Relaxed structures from a DFT study of an adlayer of N(CH3)2 on Al-terminated Al3Ta(110)

They can include metastable forms and reference structures, such as a clean host or a free molecule. Learned potentials proposed many of the starting structures, and made any amorphous part.

A slab (Al66C6H18N3Ta18), relaxed in rev-vdW-DF2 with the first 48 atoms held:
111
Lattice="10.8783 0 0 -2.7196 12.8247 0 0 0 25" pbc="T T F"
Al 1.36 2.138 6
Al 4.079 2.138 6
Al 6.799 2.138 6
Al 9.518 2.138 6
Al -1.36 6.412 6
Al 1.36 6.412 6
Al 4.079 6.412 6
Al 6.799 6.412 6
Al -1.36 10.687 6
Al 1.36 10.687 6
Al 4.079 10.687 6
Al 6.799 10.687 6
Al 0 0 7.36
Ta 2.72 0 7.36
Al 5.439 0 7.36
Ta 8.159 0 7.36
Ta 0 4.275 7.36
Al 2.72 4.275 7.36
Ta 5.439 4.275 7.36
Al 8.159 4.275 7.36
Al 0 8.55 7.36
Ta 2.72 8.55 7.36
Al 5.439 8.55 7.36
Ta 8.159 8.55 7.36
Al 1.36 2.138 8.72
Al 4.079 2.138 8.72
Al 6.799 2.138 8.72
Al 9.518 2.138 8.72
Al -1.36 6.412 8.72
Al 1.36 6.412 8.72
Al 4.079 6.412 8.72
Al 6.799 6.412 8.72
Al -1.36 10.687 8.72
Al 1.36 10.687 8.72
Al 4.079 10.687 8.72
Al 6.799 10.687 8.72
Ta 0 0 10.079
Al 2.72 0 10.079
Ta 5.439 0 10.079
Al 8.159 0 10.079
Al 0 4.275 10.079
Ta 2.72 4.275 10.079
Al 5.439 4.275 10.079
Ta 8.159 4.275 10.079
Ta 0 8.55 10.079
Al 2.72 8.55 10.079
Ta 5.439 8.55 10.079
Al 8.159 8.55 10.079
Al 1.357 2.143 11.418
Al 4.081 2.139 11.416
Al 6.809 2.14 11.429
Al 9.511 2.144 11.432
Al -1.35 6.415 11.429
Al 1.353 6.419 11.433
Al 4.076 6.418 11.418
Al 6.801 6.414 11.416
Al -1.358 10.689 11.416
Al 1.37 10.69 11.429
Al 4.072 10.694 11.433
Al 6.796 10.693 11.418
Ta 0.001 4.271 12.73
Ta 2.72 8.545 12.73
Ta 5.44 12.82 12.73
Ta 5.441 4.25 12.801
Ta 8.161 8.525 12.801
Ta 0.002 12.8 12.801
Al 5.451 0.014 12.918
Al 8.17 4.289 12.918
Al 0.012 8.564 12.918
Al 10.863 0.013 13.029
Al 2.704 4.288 13.029
Al 5.423 8.563 13.029
Al 1.353 2.15 14.05
Al 4.072 6.425 14.05
Al 6.792 10.7 14.05
Al 4.055 2.145 14.058
Al 9.53 2.175 14.148
Al 6.775 6.42 14.058
Al 1.371 6.451 14.148
Al -1.384 10.695 14.058
Al 4.091 10.725 14.148
Al 6.832 2.125 14.159
Al -1.327 6.4 14.159
Al 1.393 10.675 14.158
N 8.176 2.302 15.662
N 0.016 6.577 15.662
N 2.736 10.852 15.662
H 5.386 0.143 15.853
H 8.106 4.418 15.853
H -0.057 8.693 15.853
H 8.295 0.208 16.006
H 0.137 4.484 16.006
H 2.854 8.758 16.006
C 8.078 3.519 16.487
C -0.083 7.795 16.487
C 2.638 12.069 16.487
C 8.307 1.147 16.578
C 0.148 5.423 16.578
C 2.866 9.697 16.578
H 9.257 1.207 17.14
H 7.13 3.53 17.054
H 1.098 5.483 17.141
H -1.031 7.803 17.055
H 3.816 9.756 17.14
H 1.69 12.079 17.054
H 8.912 3.567 17.207
H 0.752 7.843 17.206
H 3.473 12.117 17.206
H 7.479 1.139 17.308
H -0.68 5.413 17.308
H 2.038 9.689 17.308

A slab (Al66C8H24N4Ta18), relaxed in rev-vdW-DF2 with the first 48 atoms held:
120
Lattice="10.8783 0 0 -2.7196 12.8247 0 0 0 25" pbc="T T F"
Al 1.36 2.138 6
Al 4.079 2.138 6
Al 6.799 2.138 6
Al 9.518 2.138 6
Al -1.36 6.412 6
Al 1.36 6.412 6
Al 4.079 6.412 6
Al 6.799 6.412 6
Al -1.36 10.687 6
Al 1.36 10.687 6
Al 4.079 10.687 6
Al 6.799 10.687 6
Al 0 0 7.36
Ta 2.72 0 7.36
Al 5.439 0 7.36
Ta 8.159 0 7.36
Ta 0 4.275 7.36
Al 2.72 4.275 7.36
Ta 5.439 4.275 7.36
Al 8.159 4.275 7.36
Al 0 8.55 7.36
Ta 2.72 8.55 7.36
Al 5.439 8.55 7.36
Ta 8.159 8.55 7.36
Al 1.36 2.138 8.72
Al 4.079 2.138 8.72
Al 6.799 2.138 8.72
Al 9.518 2.138 8.72
Al -1.36 6.412 8.72
Al 1.36 6.412 8.72
Al 4.079 6.412 8.72
Al 6.799 6.412 8.72
Al -1.36 10.687 8.72
Al 1.36 10.687 8.72
Al 4.079 10.687 8.72
Al 6.799 10.687 8.72
Ta 0 0 10.079
Al 2.72 0 10.079
Ta 5.439 0 10.079
Al 8.159 0 10.079
Al 0 4.275 10.079
Ta 2.72 4.275 10.079
Al 5.439 4.275 10.079
Ta 8.159 4.275 10.079
Ta 0 8.55 10.079
Al 2.72 8.55 10.079
Ta 5.439 8.55 10.079
Al 8.159 8.55 10.079
Al 1.364 2.143 11.441
Al 4.076 2.144 11.441
Al 6.803 2.143 11.44
Al 9.515 2.144 11.441
Al -1.357 6.415 11.396
Al 1.357 6.416 11.396
Al 4.082 6.415 11.396
Al 6.796 6.415 11.397
Al -1.365 10.696 11.445
Al 1.365 10.695 11.444
Al 4.075 10.696 11.445
Al 6.804 10.695 11.443
Ta 2.72 8.518 12.739
Ta 8.159 8.518 12.739
Ta 0 12.82 12.748
Ta 5.439 12.82 12.748
Ta 0.001 4.265 12.776
Ta 5.44 4.265 12.776
Al 2.72 4.266 12.893
Al 8.16 4.266 12.893
Al 0 0.029 12.975
Al 5.439 0.029 12.976
Al 0 8.581 13.04
Al 5.44 8.581 13.04
Al -1.353 6.404 14.01
Al 1.355 6.404 14.01
Al 4.086 6.404 14.01
Al 6.794 6.403 14.01
Al 1.377 2.18 14.178
Al 4.063 2.176 14.179
Al 6.816 2.18 14.178
Al 9.501 2.176 14.18
Al -1.363 10.719 14.168
Al 1.361 10.718 14.165
Al 4.076 10.718 14.168
Al 6.8 10.718 14.164
N 2.72 2.392 15.689
N 8.159 2.391 15.69
N 2.717 10.747 15.674
N 8.155 10.747 15.672
H 2.736 4.515 15.76
H 8.179 4.514 15.76
H 2.72 8.632 15.874
H 8.159 8.632 15.873
H 5.432 0.02 15.991
H 10.87 0.02 15.989
H 2.709 0.322 16.129
H 8.146 0.322 16.129
C 2.725 3.656 16.445
C 8.165 3.656 16.445
C 2.715 9.528 16.51
C 8.153 9.528 16.509
C 2.713 11.911 16.573
C 8.149 11.911 16.572
C 2.713 1.284 16.662
C 8.151 1.284 16.662
H 1.824 3.734 17.081
H 3.619 3.72 17.092
H 7.262 3.735 17.079
H 9.057 3.718 17.094
H -1.833 9.504 17.163
H 1.816 9.501 17.155
H 3.609 9.504 17.163
H 7.253 9.5 17.152
H -1.839 11.901 17.226
H 1.819 11.897 17.221
H 3.605 11.901 17.225
H 7.253 11.898 17.218
H 1.818 1.343 17.309
H 3.605 1.334 17.314
H 7.256 1.343 17.309
H 9.042 1.332 17.314

A slab (Al66C8H24N4Ta18), relaxed in rev-vdW-DF2 with the first 48 atoms held:
120
Lattice="10.8783 0 0 -2.7196 12.8247 0 0 0 25" pbc="T T F"
Al 1.36 2.138 6
Al 4.079 2.138 6
Al 6.799 2.138 6
Al 9.518 2.138 6
Al -1.36 6.412 6
Al 1.36 6.412 6
Al 4.079 6.412 6
Al 6.799 6.412 6
Al -1.36 10.687 6
Al 1.36 10.687 6
Al 4.079 10.687 6
Al 6.799 10.687 6
Al 0 0 7.36
Ta 2.72 0 7.36
Al 5.439 0 7.36
Ta 8.159 0 7.36
Ta 0 4.275 7.36
Al 2.72 4.275 7.36
Ta 5.439 4.275 7.36
Al 8.159 4.275 7.36
Al 0 8.55 7.36
Ta 2.72 8.55 7.36
Al 5.439 8.55 7.36
Ta 8.159 8.55 7.36
Al 1.36 2.138 8.72
Al 4.079 2.138 8.72
Al 6.799 2.138 8.72
Al 9.518 2.138 8.72
Al -1.36 6.412 8.72
Al 1.36 6.412 8.72
Al 4.079 6.412 8.72
Al 6.799 6.412 8.72
Al -1.36 10.687 8.72
Al 1.36 10.687 8.72
Al 4.079 10.687 8.72
Al 6.799 10.687 8.72
Ta 0 0 10.079
Al 2.72 0 10.079
Ta 5.439 0 10.079
Al 8.159 0 10.079
Al 0 4.275 10.079
Ta 2.72 4.275 10.079
Al 5.439 4.275 10.079
Ta 8.159 4.275 10.079
Ta 0 8.55 10.079
Al 2.72 8.55 10.079
Ta 5.439 8.55 10.079
Al 8.159 8.55 10.079
Al 1.357 2.144 11.412
Al 4.083 2.147 11.408
Al 6.814 2.14 11.435
Al 9.511 2.139 11.43
Al 1.363 6.417 11.418
Al 4.087 6.418 11.43
Al 6.785 6.419 11.432
Al 9.516 6.416 11.411
Al -1.363 10.692 11.431
Al 1.363 10.695 11.429
Al 4.075 10.698 11.446
Al 6.807 10.693 11.447
Ta 5.443 4.254 12.733
Ta 2.715 8.542 12.737
Ta 5.448 12.803 12.746
Ta 2.72 0.002 12.766
Ta 0.002 4.258 12.788
Ta 8.157 8.52 12.752
Al -0.002 0.007 12.926
Al 5.451 0.015 12.925
Al 8.152 4.285 12.916
Al 2.735 4.287 13.016
Al 0.002 8.57 13.048
Al 5.433 8.583 12.959
Al 1.384 2.146 14.047
Al 4.09 2.148 14.034
Al -1.358 6.426 14.041
Al 1.36 6.426 14.046
Al 9.509 2.14 14.145
Al 4.066 6.439 14.131
Al -1.351 10.721 14.133
Al 1.354 10.729 14.13
Al 6.826 2.158 14.162
Al 6.761 6.399 14.157
Al 4.051 10.717 14.197
Al 6.827 10.718 14.198
N 8.2 2.347 15.672
N 5.388 6.529 15.662
N 8.251 10.842 15.677
N 2.63 10.859 15.676
H 8.173 4.468 15.798
H 0.041 0.13 15.874
H 5.437 0.148 15.855
H 5.463 8.638 15.91
H 5.308 4.425 15.955
H 8.29 8.744 16
H 2.553 8.767 16.014
H 8.173 0.267 16.089
C 8.29 3.593 16.453
C 5.252 5.35 16.546
C 5.407 7.724 16.521
C -2.539 12.06 16.498
C 2.558 12.086 16.486
C 8.196 1.224 16.631
C 2.489 9.704 16.585
C 8.365 9.676 16.578
H 9.273 3.671 16.955
H -1.548 12.136 16.985
H 1.566 12.183 16.967
H 4.28 5.373 17.073
H 4.495 7.77 17.141
H -1.538 9.685 17.104
H 1.51 9.734 17.102
H 7.502 3.621 17.225
H 6.278 7.697 17.198
H 7.315 1.287 17.293
H 9.099 1.257 17.267
H 6.052 5.347 17.306
H 7.567 9.698 17.342
H 3.327 12.071 17.279
H 7.566 12.052 17.287
H 3.281 9.719 17.355

A slab (Al66C8H24N4Ta18), relaxed in rev-vdW-DF2 with the first 48 atoms held:
120
Lattice="10.8783 0 0 -2.7196 12.8247 0 0 0 25" pbc="T T F"
Al 1.36 2.138 6
Al 4.079 2.138 6
Al 6.799 2.138 6
Al 9.518 2.138 6
Al -1.36 6.412 6
Al 1.36 6.412 6
Al 4.079 6.412 6
Al 6.799 6.412 6
Al -1.36 10.687 6
Al 1.36 10.687 6
Al 4.079 10.687 6
Al 6.799 10.687 6
Al 0 0 7.36
Ta 2.72 0 7.36
Al 5.439 0 7.36
Ta 8.159 0 7.36
Ta 0 4.275 7.36
Al 2.72 4.275 7.36
Ta 5.439 4.275 7.36
Al 8.159 4.275 7.36
Al 0 8.55 7.36
Ta 2.72 8.55 7.36
Al 5.439 8.55 7.36
Ta 8.159 8.55 7.36
Al 1.36 2.138 8.72
Al 4.079 2.138 8.72
Al 6.799 2.138 8.72
Al 9.518 2.138 8.72
Al -1.36 6.412 8.72
Al 1.36 6.412 8.72
Al 4.079 6.412 8.72
Al 6.799 6.412 8.72
Al -1.36 10.687 8.72
Al 1.36 10.687 8.72
Al 4.079 10.687 8.72
Al 6.799 10.687 8.72
Ta 0 0 10.079
Al 2.72 0 10.079
Ta 5.439 0 10.079
Al 8.159 0 10.079
Al 0 4.275 10.079
Ta 2.72 4.275 10.079
Al 5.439 4.275 10.079
Ta 8.159 4.275 10.079
Ta 0 8.55 10.079
Al 2.72 8.55 10.079
Ta 5.439 8.55 10.079
Al 8.159 8.55 10.079
Al 1.358 2.144 11.417
Al 4.08 2.143 11.411
Al 6.813 2.14 11.428
Al 9.513 2.141 11.427
Al -1.354 6.418 11.436
Al 1.357 6.423 11.441
Al 4.083 6.419 11.444
Al 6.792 6.417 11.439
Al -1.358 10.689 11.416
Al 1.366 10.693 11.425
Al 4.068 10.696 11.432
Al 6.798 10.691 11.411
Ta 0.003 4.264 12.737
Ta 2.717 8.555 12.725
Ta 5.441 12.803 12.73
Ta 5.445 4.242 12.754
Ta 8.158 8.522 12.795
Ta -0.003 12.807 12.787
Al 5.447 0.016 12.908
Al 8.166 4.289 12.947
Al 0.007 8.563 12.921
Al 5.425 8.56 12.933
Al 10.865 0.004 13.02
Al 2.719 4.316 13.071
Al 1.365 2.149 14.042
Al 4.073 2.152 14.038
Al 6.793 10.693 14.04
Al 9.539 2.156 14.13
Al -1.387 10.692 14.054
Al 1.37 10.695 14.14
Al 6.838 2.12 14.156
Al -1.332 6.411 14.168
Al 6.769 6.41 14.171
Al 1.372 6.486 14.161
Al 4.074 6.478 14.166
Al 4.059 10.711 14.156
N 8.214 2.233 15.659
N 0.011 6.572 15.673
N 5.429 6.564 15.682
N 2.679 10.919 15.662
H 5.42 0.216 15.785
H 8.283 0.126 15.934
H 8.147 4.338 15.932
H -0.1 8.684 15.879
H 5.522 8.678 15.879
H 0.169 4.481 16
H 5.3 4.47 16.011
H 2.714 8.842 16.088
C 2.578 12.165 16.439
C 8.351 1.046 16.532
C 8.194 3.416 16.532
C -0.11 7.781 16.505
C 5.535 7.777 16.51
C 0.162 5.415 16.579
C 5.304 5.405 16.59
C 2.69 9.802 16.626
H 1.59 12.241 16.93
H 9.329 1.057 17.049
H 1.111 5.489 17.144
H -1.06 7.768 17.073
H 6.48 7.774 17.085
H 7.317 3.385 17.202
H 9.1 3.449 17.16
H 4.362 5.467 17.167
H 0.721 7.839 17.228
H 4.697 7.832 17.226
H 3.357 12.196 17.221
H 7.559 1.041 17.3
H -0.666 5.386 17.31
H 6.142 5.384 17.309
H 1.789 9.836 17.265
H 3.573 9.872 17.285

A slab (Al66C8H24N4Ta18), relaxed in rev-vdW-DF2 with the first 48 atoms held:
120
Lattice="10.8783 0 0 -2.7196 12.8247 0 0 0 25" pbc="T T F"
Al 1.36 2.138 6
Al 4.079 2.138 6
Al 6.799 2.138 6
Al 9.518 2.138 6
Al -1.36 6.412 6
Al 1.36 6.412 6
Al 4.079 6.412 6
Al 6.799 6.412 6
Al -1.36 10.687 6
Al 1.36 10.687 6
Al 4.079 10.687 6
Al 6.799 10.687 6
Al 0 0 7.36
Ta 2.72 0 7.36
Al 5.439 0 7.36
Ta 8.159 0 7.36
Ta 0 4.275 7.36
Al 2.72 4.275 7.36
Ta 5.439 4.275 7.36
Al 8.159 4.275 7.36
Al 0 8.55 7.36
Ta 2.72 8.55 7.36
Al 5.439 8.55 7.36
Ta 8.159 8.55 7.36
Al 1.36 2.138 8.72
Al 4.079 2.138 8.72
Al 6.799 2.138 8.72
Al 9.518 2.138 8.72
Al -1.36 6.412 8.72
Al 1.36 6.412 8.72
Al 4.079 6.412 8.72
Al 6.799 6.412 8.72
Al -1.36 10.687 8.72
Al 1.36 10.687 8.72
Al 4.079 10.687 8.72
Al 6.799 10.687 8.72
Ta 0 0 10.079
Al 2.72 0 10.079
Ta 5.439 0 10.079
Al 8.159 0 10.079
Al 0 4.275 10.079
Ta 2.72 4.275 10.079
Al 5.439 4.275 10.079
Ta 8.159 4.275 10.079
Ta 0 8.55 10.079
Al 2.72 8.55 10.079
Ta 5.439 8.55 10.079
Al 8.159 8.55 10.079
Al 1.355 2.136 11.419
Al 4.085 2.139 11.409
Al 6.812 2.138 11.436
Al 9.516 2.14 11.425
Al 1.367 6.422 11.416
Al 4.086 6.419 11.441
Al 6.786 6.415 11.428
Al 9.515 6.416 11.402
Al -1.348 10.685 11.427
Al 4.058 10.694 11.433
Al 6.802 10.691 11.42
Al 1.359 10.69 11.492
Ta 5.454 4.245 12.744
Ta 5.443 12.813 12.736
Ta 0.009 4.287 12.782
Ta 8.146 8.522 12.772
Ta 2.708 8.551 12.751
Ta 0 12.822 12.754
Al 5.439 0.003 12.927
Al 8.161 4.281 12.914
Al 0.004 8.574 12.936
Al 5.418 8.564 12.937
Al 2.743 4.293 13.022
Al 8.157 12.821 13.047
Al 1.393 2.141 14.047
Al 4.091 2.144 14.035
Al -1.356 6.425 14.029
Al 1.379 6.437 14.049
Al 9.56 2.171 14.117
Al 6.769 6.397 14.146
Al -1.43 10.665 14.113
Al 4.051 10.691 14.148
Al 6.769 10.695 14.055
Al 6.87 2.13 14.181
Al 4.079 6.453 14.163
Al 1.266 10.736 14.411
N 8.294 2.325 15.667
N 5.45 6.534 15.671
N -0.315 10.472 15.74
N 2.812 10.936 15.711
H 5.675 0.229 15.826
H 8.139 4.437 15.827
H -0.158 8.358 15.892
H 5.556 8.644 15.891
H 8.444 0.241 16.037
H 5.332 4.435 15.982
H 2.749 8.855 16.142
H -0.406 12.558 16.142
C 8.358 3.565 16.46
C 5.573 7.737 16.512
C -0.511 9.213 16.486
C 2.9 12.181 16.493
C 8.505 1.19 16.589
C 5.33 5.365 16.569
H -1.581 9.05 16.715
C 2.846 9.815 16.673
C -0.593 11.603 16.654
H 9.364 3.704 16.896
H -1.65 11.588 16.988
H 9.503 1.257 17.063
H 4.389 5.417 17.147
H 6.526 7.721 17.073
H 3.8 12.166 17.13
H 2.023 12.303 17.15
H 4.747 7.786 17.241
H 3.796 9.823 17.236
H 7.623 3.532 17.284
H 6.17 5.342 17.286
H 7.747 1.197 17.393
H 0.044 9.228 17.439
H 2.026 9.906 17.405
H 0.041 11.543 17.557

A slab (Al66C12H36N6Ta18), relaxed in rev-vdW-DF2 with the first 48 atoms held:
138
Lattice="10.8783 0 0 -2.7196 12.8247 0 0 0 25" pbc="T T F"
Al 1.36 2.138 6
Al 4.079 2.138 6
Al 6.799 2.138 6
Al 9.518 2.138 6
Al -1.36 6.412 6
Al 1.36 6.412 6
Al 4.079 6.412 6
Al 6.799 6.412 6
Al -1.36 10.687 6
Al 1.36 10.687 6
Al 4.079 10.687 6
Al 6.799 10.687 6
Al 0 0 7.36
Ta 2.72 0 7.36
Al 5.439 0 7.36
Ta 8.159 0 7.36
Ta 0 4.275 7.36
Al 2.72 4.275 7.36
Ta 5.439 4.275 7.36
Al 8.159 4.275 7.36
Al 0 8.55 7.36
Ta 2.72 8.55 7.36
Al 5.439 8.55 7.36
Ta 8.159 8.55 7.36
Al 1.36 2.138 8.72
Al 4.079 2.138 8.72
Al 6.799 2.138 8.72
Al 9.518 2.138 8.72
Al -1.36 6.412 8.72
Al 1.36 6.412 8.72
Al 4.079 6.412 8.72
Al 6.799 6.412 8.72
Al -1.36 10.687 8.72
Al 1.36 10.687 8.72
Al 4.079 10.687 8.72
Al 6.799 10.687 8.72
Ta 0 0 10.079
Al 2.72 0 10.079
Ta 5.439 0 10.079
Al 8.159 0 10.079
Al 0 4.275 10.079
Ta 2.72 4.275 10.079
Al 5.439 4.275 10.079
Ta 8.159 4.275 10.079
Ta 0 8.55 10.079
Al 2.72 8.55 10.079
Ta 5.439 8.55 10.079
Al 8.159 8.55 10.079
Al 1.368 2.145 11.435
Al 4.072 2.147 11.434
Al 6.807 2.145 11.435
Al 9.511 2.147 11.434
Al -1.351 6.42 11.435
Al 1.352 6.422 11.434
Al 4.088 6.42 11.435
Al 6.792 6.422 11.434
Al -1.367 10.697 11.434
Al 1.368 10.695 11.435
Al 4.072 10.697 11.434
Al 6.808 10.695 11.435
Ta 0.001 4.253 12.732
Ta 5.441 4.253 12.732
Ta 2.721 8.527 12.732
Ta 8.16 8.527 12.732
Ta 0.002 12.802 12.732
Ta 5.441 12.802 12.732
Al 0.001 0.02 12.951
Al 5.44 0.02 12.951
Al 2.721 4.295 12.951
Al 8.16 4.295 12.951
Al 0.001 8.57 12.951
Al 5.44 8.57 12.951
Al 1.371 2.162 14.146
Al 4.07 2.161 14.146
Al 6.81 2.162 14.146
Al 9.509 2.161 14.146
Al -1.348 6.437 14.146
Al 1.351 6.436 14.145
Al 4.091 6.438 14.146
Al 6.79 6.436 14.145
Al -1.369 10.711 14.146
Al 1.371 10.712 14.146
Al 4.07 10.711 14.145
Al 6.811 10.712 14.146
N 2.721 2.288 15.664
N 8.16 2.289 15.664
N 0.002 6.563 15.664
N 5.442 6.565 15.664
N 2.721 10.838 15.664
N 8.161 10.839 15.664
H 0.001 0.127 15.896
H 5.44 0.126 15.897
H 2.722 4.401 15.897
H 8.159 4.402 15.896
H 0.004 8.675 15.897
H 5.443 8.677 15.896
H 2.721 0.201 16.021
H 8.16 0.202 16.022
H 0.002 4.475 16.021
H 5.44 4.477 16.022
H 2.722 8.751 16.022
H 8.163 8.751 16.022
C 2.722 3.487 16.51
C 8.16 3.488 16.509
C 0.004 7.761 16.51
C 5.443 7.763 16.509
C 2.722 12.037 16.509
C 8.16 12.038 16.509
C 2.721 1.143 16.587
C 8.16 1.144 16.587
C 0.002 5.418 16.587
C 5.441 5.42 16.587
C 2.722 9.694 16.587
C 8.163 9.694 16.587
H 1.831 1.181 17.24
H 3.612 1.181 17.24
H 7.27 1.182 17.241
H 9.051 1.182 17.24
H 1.833 3.492 17.162
H 3.613 3.492 17.161
H 7.269 3.493 17.161
H 9.05 3.494 17.161
H -0.888 5.456 17.24
H 0.893 5.455 17.239
H 4.551 5.459 17.241
H 6.332 5.457 17.24
H -0.886 7.767 17.162
H 0.894 7.766 17.161
H 4.554 7.769 17.162
H 6.334 7.769 17.16
H -1.824 9.732 17.239
H 1.832 9.731 17.241
H 3.613 9.731 17.239
H 7.273 9.731 17.242
H -1.828 12.043 17.161
H 1.832 12.042 17.162
H 3.612 12.043 17.161
H 7.27 12.043 17.162

A slab (Al66C12H36N6Ta18), relaxed in rev-vdW-DF2 with the first 48 atoms held:
138
Lattice="10.8783 0 0 -2.7196 12.8247 0 0 0 25" pbc="T T F"
Al 1.36 2.138 6
Al 4.079 2.138 6
Al 6.799 2.138 6
Al 9.518 2.138 6
Al -1.36 6.412 6
Al 1.36 6.412 6
Al 4.079 6.412 6
Al 6.799 6.412 6
Al -1.36 10.687 6
Al 1.36 10.687 6
Al 4.079 10.687 6
Al 6.799 10.687 6
Al 0 0 7.36
Ta 2.72 0 7.36
Al 5.439 0 7.36
Ta 8.159 0 7.36
Ta 0 4.275 7.36
Al 2.72 4.275 7.36
Ta 5.439 4.275 7.36
Al 8.159 4.275 7.36
Al 0 8.55 7.36
Ta 2.72 8.55 7.36
Al 5.439 8.55 7.36
Ta 8.159 8.55 7.36
Al 1.36 2.138 8.72
Al 4.079 2.138 8.72
Al 6.799 2.138 8.72
Al 9.518 2.138 8.72
Al -1.36 6.412 8.72
Al 1.36 6.412 8.72
Al 4.079 6.412 8.72
Al 6.799 6.412 8.72
Al -1.36 10.687 8.72
Al 1.36 10.687 8.72
Al 4.079 10.687 8.72
Al 6.799 10.687 8.72
Ta 0 0 10.079
Al 2.72 0 10.079
Ta 5.439 0 10.079
Al 8.159 0 10.079
Al 0 4.275 10.079
Ta 2.72 4.275 10.079
Al 5.439 4.275 10.079
Ta 8.159 4.275 10.079
Ta 0 8.55 10.079
Al 2.72 8.55 10.079
Ta 5.439 8.55 10.079
Al 8.159 8.55 10.079
Al 6.805 2.147 11.432
Al 9.515 2.146 11.437
Al 1.376 2.151 11.442
Al 4.072 2.151 11.44
Al -1.346 6.416 11.419
Al 1.355 6.422 11.425
Al 6.797 6.414 11.369
Al -1.373 10.698 11.441
Al 1.363 10.693 11.442
Al 4.068 10.688 11.435
Al 6.795 10.692 11.432
Al 4.089 6.419 11.492
Ta 0.009 4.263 12.729
Ta 2.701 8.51 12.741
Ta 8.151 8.519 12.719
Ta -0.009 12.797 12.743
Ta 5.431 12.817 12.725
Ta 5.456 4.269 12.764
Al 5.431 0.025 12.944
Al 8.181 4.27 12.905
Al -0.011 8.573 12.941
Al 10.87 0.021 12.972
Al 2.73 4.345 12.958
Al 5.416 8.537 13.066
Al 6.827 6.399 13.94
Al 6.801 2.158 14.139
Al -1.349 6.42 14.116
Al 1.327 6.451 14.146
Al 4.078 10.729 14.125
Al 6.771 10.731 14.123
Al 1.362 2.176 14.154
Al 4.069 2.174 14.153
Al 9.503 2.186 14.169
Al -1.414 10.665 14.177
Al 1.354 10.705 14.154
Al 4.138 6.421 14.406
N 2.741 10.823 15.629
N 2.723 2.3 15.654
N 8.112 2.34 15.659
N -0.053 6.585 15.669
N 8.066 10.756 15.669
H 2.671 4.411 15.831
H 8.068 4.456 15.812
H 5.415 0.099 15.933
H -0.124 8.702 15.861
H 2.807 8.727 15.859
H 7.889 8.654 15.919
H 0.02 0.03 15.965
H 2.702 0.214 16.029
H -0.095 4.494 16.028
H 8.173 0.264 16.061
H 6.434 6.07 16.293
N 4.354 6.463 16.271
C 2.782 3.523 16.465
C 7.967 3.569 16.453
C -0.145 7.8 16.492
C 2.865 9.629 16.481
C 7.83 9.572 16.521
C 2.734 11.991 16.516
C 2.708 1.161 16.587
C 8.138 1.216 16.609
C -0.119 5.437 16.594
C 8.102 11.928 16.555
H 2.33 6.774 16.721
H 6.972 3.602 16.933
H 3.754 3.601 16.986
C 5.592 6.262 16.983
H 3.839 9.625 17.009
H 6.824 9.624 16.982
H -1.083 7.793 17.071
H 3.641 12 17.145
H 1.812 1.209 17.234
H 3.596 1.192 17.244
H 1.979 3.519 17.223
H 8.733 3.608 17.245
H -1.05 5.484 17.186
C 3.291 6.621 17.231
H 0.688 7.856 17.213
H 2.063 9.61 17.242
H -1.909 11.868 17.237
H 1.859 11.954 17.189
H 7.189 11.976 17.173
H 7.239 1.235 17.252
H 9.023 1.291 17.268
H 0.725 5.455 17.303
H 8.573 9.528 17.337
H 5.869 7.149 17.596
H 5.541 5.394 17.679
H 3.185 5.729 17.888
H 3.457 7.482 17.915
